Relaxed structures from a DFT study of interstitial H near the interface of amorphous Al2O3 on amorphous In3GaZn2O8

They can include metastable forms and reference structures, such as a clean host or a free molecule. Learned potentials proposed many of the starting structures, and made any amorphous part.

A periodic cell (Al104Ga20HIn60O316Zn40, charge +1), relaxed in HSE06:
541
Lattice="11 11 0 -11 11 0 0 0 26.1985" pbc="T T T"
O 7.545 9.462 0.249
O 0.402 10.144 0.207
O 0.418 21.169 0.164
In -2.705 3.489 0.306
O -3.449 9.418 0.259
In -2.751 14.523 0.346
O -1.199 15.858 0.392
In 2.67 3.66 0.637
O -5.434 7.13 0.572
O 5.563 7.198 0.62
In 2.593 14.726 0.581
Zn -4.072 11.178 0.797
Zn 6.893 11.192 0.826
Zn -7.426 11.33 0.752
Zn 3.593 11.371 0.776
O -1.533 5.093 0.903
Ga -5.233 5.254 1.038
Ga -5.231 16.311 1.026
In 3.52 7.499 1.123
In -1.608 9.127 1.127
O -5.03 14.164 1.077
O 6.024 14.156 1.122
In 3.498 18.435 1.07
O 1.355 18.784 1.135
In -1.6 20.103 1.081
O 1.374 7.765 1.165
O 3.892 5.217 1.384
O 3.909 16.183 1.419
In 0.236 17.004 1.399
In 0.159 6.124 1.498
Zn 0.044 2.522 1.576
Zn 0.005 13.523 1.587
O -1.817 2.273 1.702
O -7.704 9.691 1.736
O 3.294 9.687 1.744
O -1.87 13.311 1.733
Zn -9.643 9.736 1.919
O -7.674 13.026 1.93
O 3.32 13.049 1.92
Zn 1.354 9.806 1.967
O 1.104 4.101 2.135
O 1.084 15.002 2.284
O -1.452 18.358 2.291
O -1.496 7.457 2.403
O -5.122 11.114 2.436
O 0.859 0.868 2.543
O 5.851 11.116 2.463
Zn -2.447 5.66 2.603
O -2.128 10.524 2.589
O 8.873 10.471 2.574
O 0.861 11.841 2.572
O -4.359 5.646 2.691
In -5.593 13.12 2.749
O -4.377 16.646 2.692
In 5.372 13.135 2.774
Zn -2.502 16.841 2.969
O -7.046 7.258 3.124
O 3.994 7.245 3.175
Zn 4.103 5.13 3.384
Zn 4.09 16.14 3.4
Zn -2.126 2.708 3.54
Ga -0.653 11.119 3.506
Ga 10.347 11.119 3.456
Ga -8.637 12.527 3.479
Ga 2.349 12.578 3.471
O 0.621 6.533 3.638
In -6.707 9.441 3.559
O 0.251 9.46 3.631
In 4.285 9.494 3.584
Zn -2.135 13.701 3.568
O 0.631 17.517 3.596
O 0.254 20.456 3.594
O -1.497 4.491 3.971
O -3.835 12.944 3.973
O 7.172 12.951 3.952
O -1.526 15.488 3.993
Ga -0.785 7.738 4.136
O -6.227 14.503 4.135
Ga -0.745 18.739 4.057
O -4.833 8.909 4.166
O 6.142 8.936 4.213
In -3.738 10.692 4.18
In 7.267 10.704 4.181
O 4.765 14.515 4.177
In 0.686 4.445 4.276
Zn 2.383 7.106 4.325
O -7.492 11.326 4.294
O 3.51 11.368 4.292
In 0.687 15.445 4.309
Zn 2.372 18.105 4.291
In -4.529 6.875 4.534
O -0.975 1.464 4.609
In 6.357 6.902 4.564
O -0.959 12.489 4.634
O 2.689 5.25 4.815
O 2.69 16.273 4.848
O -2.454 18.119 4.838
O 1.762 2.602 4.852
O 1.786 13.599 4.896
O -2.431 7.145 5.003
O -8.042 8.707 5.214
O 2.957 8.726 5.219
Zn 1.193 9.505 5.386
Zn 1.194 20.485 5.367
O -2.185 10.174 5.611
O 8.805 10.166 5.608
In -4.71 13.887 5.615
In 6.319 13.885 5.619
O -4.106 4.996 5.655
O -4.135 16.015 5.655
O -0.176 19.1 5.85
O -0.15 8.119 5.901
In -2.009 4.979 6.032
Zn -6.688 11.507 6.049
O -4.674 11.486 5.997
O 6.338 11.499 5.995
Zn 4.317 11.525 6.052
In -2.032 15.932 6.061
O -5.81 6.937 6.224
In 3.086 3.919 6.269
O 0.138 4.877 6.25
O 5.12 6.916 6.255
In 3.125 14.902 6.251
O 0.109 15.869 6.266
Zn 1.155 1.604 6.508
In -1.834 12.042 6.501
In 9.166 12.038 6.495
Zn 1.162 12.61 6.529
O -6.509 13.407 6.59
O 4.524 13.405 6.613
O -2.879 2.944 6.742
O -2.902 13.949 6.739
In -2.115 8.402 6.845
O -9.868 10.664 6.846
In -2.12 19.402 6.811
O 1.142 10.673 6.874
Zn 0.371 17.59 7.036
Zn 0.378 6.585 7.066
In -7.086 8.244 7.101
In 3.89 8.27 7.125
Zn -5.121 5.484 7.289
Zn -5.142 16.472 7.303
O -0.405 2.072 7.471
O -0.41 13.091 7.472
O -1.637 6.403 7.631
O -6.69 10.278 7.596
O 4.315 10.296 7.6
O -1.687 17.412 7.585
O 2.117 2.81 7.758
O 2.131 13.823 7.764
O 1.785 18.764 7.83
O 1.792 7.769 7.856
O 7.16 8.722 7.927
O -3.822 8.736 7.969
In -4.56 10.75 7.999
In 6.446 10.753 7.997
O 4.16 4.709 8.076
O 4.179 15.724 8.063
Ga 0.931 9.473 8.223
Ga 0.93 20.469 8.204
O 8.369 11.549 8.404
O -2.637 11.558 8.403
In -6.999 13.515 8.699
In 4.011 13.527 8.706
O -0.817 9.133 8.785
In -3.229 13.771 8.848
In 7.777 13.777 8.842
O -0.817 20.108 8.751
O -4.176 4.826 8.899
O -5.048 12.71 8.918
O 5.962 12.712 8.931
O -4.188 15.821 8.901
In 0.356 2.988 9.123
In 0.362 14.001 9.121
Zn -2.362 5.588 9.242
O -6.622 8.006 9.196
O 4.373 8.022 9.211
Zn -2.372 16.593 9.227
O -1.573 3.83 9.716
O -1.579 14.84 9.699
Zn 2.257 7.517 9.815
In 6.55 8.128 9.835
O -9.174 9.63 9.815
O 1.838 9.639 9.829
In -7.039 10.073 9.846
Zn 2.252 18.504 9.789
In -4.448 8.137 9.865
In 3.975 10.089 9.861
In 4.793 5.208 10.045
O -7.71 12.033 9.973
O 3.302 12.046 9.985
In 4.798 16.223 10.028
O -4.93 10.164 10.164
O 6.092 10.152 10.153
In -1.739 11.09 10.201
In 9.245 11.095 10.214
O -0.112 1.274 10.314
Ga -0.867 8.057 10.341
O -0.107 12.281 10.308
Ga -0.866 19.058 10.32
O 1.79 3.768 10.388
O -2.511 7.192 10.4
O 1.797 14.772 10.387
O -2.513 18.193 10.382
O 0.508 6.916 10.627
O 0.503 17.909 10.605
Zn -9.458 11.424 10.665
Zn 1.548 11.434 10.662
O -6.413 14.257 10.703
O 4.593 14.273 10.705
Zn -5.063 12.637 10.925
O -3.043 12.679 10.882
Zn 5.942 12.667 10.934
O 7.958 12.685 10.894
O 3.187 6.322 11.046
O 3.184 17.326 11.034
O -5.017 6.514 11.127
O 5.982 6.518 11.118
O -1.178 9.515 11.52
O -1.176 20.511 11.508
Ga -8.043 13.82 11.571
Ga 2.962 13.826 11.572
In 1.39 5.337 11.843
In 1.392 16.341 11.834
In -1.812 2.983 11.893
In -1.823 13.982 11.885
O -7.299 9.526 12.012
O 3.709 9.537 12.019
Zn -3.168 17.422 12.14
Zn -3.165 6.417 12.151
In -6.545 7.476 12.289
In 4.459 7.484 12.289
O -8.913 12.353 12.302
O 2.09 12.356 12.303
O -0.168 3.992 12.426
O -0.175 14.992 12.401
O -3.077 4.553 12.615
O -3.092 15.552 12.595
O -4.807 8.542 12.728
O 6.197 8.54 12.734
O -5.662 12.218 12.695
O 5.345 12.22 12.695
O 2.883 4.145 12.845
Zn -5.507 10.33 12.812
Zn 5.503 10.332 12.817
O 2.887 15.153 12.842
O -0.982 1.418 13.313
Ga -1.101 8.976 13.308
O -0.992 12.415 13.301
Ga -1.102 19.973 13.3
O -2.332 7.597 13.504
O -2.333 18.595 13.494
Ga 0.839 1.455 13.608
Ga 0.827 12.453 13.594
O 0.604 8.4 13.749
In -8.553 9.437 13.665
In 2.451 9.451 13.671
O 0.6 19.395 13.746
O 0.857 5.688 13.991
O 3.397 7.531 14.015
O 0.845 16.691 13.97
O 3.391 18.513 14.012
Al -0.068 15.229 14.124
Al -0.057 4.226 14.15
Ga -5.112 13.041 14.216
Ga 5.893 13.043 14.216
Al -3.491 4.218 14.296
O -5.337 14.883 14.255
O 5.665 14.884 14.263
Al -3.494 15.221 14.283
Zn 3.837 4.483 14.381
Zn 3.832 15.485 14.384
O -3.305 13.418 14.453
O 7.7 13.417 14.463
In -3.903 8.504 14.601
In 7.101 8.499 14.604
O -9.647 10.967 14.568
O 1.348 10.977 14.572
O -4.658 10.456 14.691
O 6.342 10.451 14.691
O 0.92 13.904 14.723
O 0.925 2.897 14.751
O -1.585 9.947 14.828
O 9.412 9.943 14.823
Al 0.727 7.094 14.949
Al 0.721 18.086 14.944
O -1.571 4.503 15.017
O -1.585 15.51 14.979
In -1.876 12.089 15.212
In 9.136 12.089 15.218
O -3.735 5.693 15.374
O -3.742 16.698 15.364
O -7.969 9.36 15.733
O 3.031 9.377 15.742
O 4.036 5.764 15.923
O -0.815 7.258 15.86
Al -7.388 7.612 15.863
Al 3.618 7.628 15.863
O -5.76 12.57 15.94
O 5.24 12.569 15.934
O 4.034 16.757 15.932
Al -2.042 16.948 15.943
O -0.824 18.25 15.853
Al -2.039 5.96 15.954
O -5.396 7.669 15.959
O 5.602 7.675 15.966
O 1.901 6.866 16.214
O 1.892 17.848 16.211
O 2.996 3.523 16.307
Al -1.252 8.966 16.302
Al -9.196 10.522 16.274
Al 1.794 10.532 16.281
Al -4.86 11.062 16.308
Al 6.14 11.062 16.304
O 2.992 14.519 16.287
Al -1.253 19.96 16.296
Al -5.246 5.847 16.41
Al 5.755 5.848 16.411
Al 1.209 2.648 16.512
Al 1.193 13.649 16.475
O -2.939 8.48 16.619
O 8.058 8.49 16.625
O -0.629 2.076 16.702
Al 2.37 5.192 16.714
O -0.639 13.082 16.671
Al 2.357 16.177 16.728
O -3.182 11.412 16.803
O 7.819 11.417 16.797
O -8.977 12.141 16.898
O 1.996 12.152 16.912
O 0.265 20.715 16.944
O 0.261 9.726 16.958
Al -6.47 13.863 16.971
Al 4.528 13.868 16.955
O 0.633 4.315 17.076
O 0.634 15.297 17.072
O -5.274 15.176 17.242
O 5.726 15.176 17.242
Al -1.23 3.584 17.434
O -5.52 9.843 17.401
O 5.482 9.852 17.408
Al -1.229 14.568 17.447
O -2.114 5.162 17.535
Al -4.476 8.275 17.49
Al 6.522 8.276 17.497
O -2.121 16.144 17.518
O -7.176 7.743 17.868
O 3.827 7.761 17.873
O -2.966 13.882 17.869
O 8.036 13.893 17.859
O -4.381 6.405 17.974
O -4.383 17.406 17.976
Al -3.739 4.468 18.121
Al -3.739 15.456 18.122
O -8.428 10.257 18.221
O 2.565 10.271 18.232
Al -6.934 9.398 18.342
Al 4.062 9.415 18.345
Al -3.093 12.224 18.368
Al 7.908 12.234 18.355
O 4.178 13.023 18.442
O 2.527 5.319 18.466
O -6.813 13.018 18.463
O 2.523 16.299 18.482
Al 0.813 9.636 18.697
Al -8.48 12.131 18.72
Al 2.509 12.147 18.73
Al 0.817 20.619 18.679
O 1.416 2.586 18.832
O 1.415 13.586 18.889
Al 2.686 6.978 18.961
Al 2.688 17.964 18.967
Al 1.088 4.386 19.091
Al 1.081 15.377 19.129
O -0.819 3.51 19.235
O 1.305 8.011 19.177
O -4.191 8.552 19.241
O -4.542 11.607 19.187
O 6.46 11.614 19.179
O -0.822 14.506 19.237
O 1.31 19.003 19.176
O 6.797 8.548 19.253
O -0.853 9.11 19.324
O -0.852 20.104 19.313
O -1.675 11.901 19.387
O 9.318 11.901 19.38
O 0.018 5.76 19.504
O 0.008 16.765 19.462
Al -0.122 1.865 19.551
O -10.229 11.218 19.562
O 0.77 11.221 19.61
Al -0.123 12.873 19.604
Al -3.799 6.831 19.693
Al -3.806 17.821 19.698
O -3.511 4.758 19.882
Al -0.346 7.456 19.942
Al 5.042 12.544 19.937
O -3.516 15.753 19.884
Al -0.347 18.448 19.943
Al -1.59 5.066 20.006
Al -5.953 12.54 19.973
Al -1.583 16.065 20.003
O -2.093 6.833 20.064
O -6.492 9.363 20.134
O 4.51 9.38 20.145
O -2.1 17.828 20.064
Al -4.636 9.993 20.296
Al 6.364 10.004 20.29
Al -1.522 10.383 20.298
Al 9.478 10.377 20.283
O -7.683 11.881 20.414
O 3.347 11.886 20.401
O 3.411 6.809 20.558
O 3.411 17.791 20.562
O 1.829 4.35 20.911
O -5.092 6.409 20.855
O 5.912 6.404 20.877
O 5.866 13.858 20.922
O -5.122 13.828 20.98
O 1.758 15.354 20.978
O -3.042 10.227 21.075
O 7.96 10.218 21.069
O 0.439 1.922 21.286
Al -6.187 7.787 21.281
Al 4.812 7.79 21.285
O 0.409 12.929 21.343
Al -4.887 15.642 21.313
Al 6.076 15.666 21.294
O -5.481 11.35 21.388
O 5.548 11.373 21.395
Al -7.233 10.472 21.494
Al 3.765 10.495 21.488
Al -10.044 11.209 21.45
Al 0.933 11.215 21.507
Al 2.944 5.521 21.65
O -8.948 9.831 21.559
O 2.056 9.843 21.581
O 0.158 18.413 21.648
O -1.261 4.706 21.732
O 0.17 7.414 21.654
O -1.21 15.678 21.698
Al 2.918 16.514 21.662
O -0.608 10.428 21.784
O 10.406 10.455 21.758
O -4.824 8.786 21.939
O 6.157 8.795 21.96
Al 1.398 3.104 22.079
O 4.361 4.595 22.202
Al 6.417 12.716 22.228
Al 1.291 14.145 22.198
O 4.343 15.58 22.194
Al -4.526 12.626 22.289
Al 1.695 8.175 22.424
Al 1.697 19.16 22.401
Al 0.143 5.756 22.543
O -7.365 8.309 22.573
O 3.622 8.284 22.592
Al 7.567 9.529 22.637
O 8.11 13.149 22.643
O -2.857 13.188 22.602
Al 0.14 16.754 22.601
Al -3.442 9.56 22.656
O -3.87 4.784 22.803
O -3.836 15.813 22.829
O 1.922 17.342 22.846
Al -2.326 3.872 22.863
O 1.926 6.316 22.86
Al -2.262 14.919 22.88
O -8.21 13.425 22.977
O 2.738 13.445 23.016
O 0.665 4.063 23.3
O -7.06 10.91 23.323
O 3.947 10.93 23.304
O 0.591 15.099 23.444
O -1.99 19.915 23.446
Al -0.517 21.029 23.45
O -2.014 8.896 23.496
Al -0.554 10.035 23.483
O -4.009 11.051 23.548
O -9.992 11.45 23.468
O 1.002 11.439 23.468
Al -6.827 14.397 23.486
Al 4.134 14.406 23.507
O 7.033 10.99 23.621
O -5.406 13.362 23.685
O 5.568 13.352 23.66
O 0.736 8.827 23.889
Al -8.358 11.904 23.892
Al 2.632 11.901 23.892
O -1.006 16.954 23.941
O 0.761 19.829 23.858
O -0.813 5.96 24.033
O -5.964 6.429 24.051
O 5.02 6.418 24.105
Al -4.431 5.728 24.222
Al -6.86 7.879 24.192
Al 4.124 7.868 24.212
Al 8.348 12.241 24.201
Al -4.412 16.774 24.227
Al -5.605 10.746 24.325
Al 5.373 10.772 24.342
Al -2.453 12.533 24.252
Al -1.716 18.432 24.434
O -1.767 3.491 24.511
Al -1.677 7.4 24.473
O -1.757 14.303 24.493
O -1.182 11.349 24.598
O 9.807 11.337 24.564
O -3.389 7.061 24.818
O -5.592 9.05 24.778
O 5.333 9.08 24.818
O -3.437 18.167 24.788
Al -0.109 4.099 24.86
H 1.63 5.654 25.138
Al -0.131 15.204 25.123
Al 0.49 0.762 25.343
O 2.788 7.982 25.348
O -6.955 14.393 25.269
O 4.058 14.383 25.283
O 2.839 19.091 25.344
Al 0.505 11.741 25.38
O -4.375 4.605 25.587
O 2.334 11.756 25.577
O -8.682 11.879 25.585
O -3.566 12.748 25.64
O 7.44 12.749 25.625
Al -5.335 13.472 25.578
Al 5.683 13.549 25.587
O -4.306 15.732 25.646
Al 1.033 19.48 25.62
Al 1.014 8.503 25.658
O 0.349 2.539 25.803
O 1.211 5.074 25.794
Al -4.44 8.157 25.785
Al 6.529 8.213 25.797
O -5.843 11.693 25.814
O 5.176 11.731 25.826
O -0.748 18.91 25.808
O -0.74 7.874 25.88
O 0.39 13.466 25.867
O 1.277 16.081 25.943
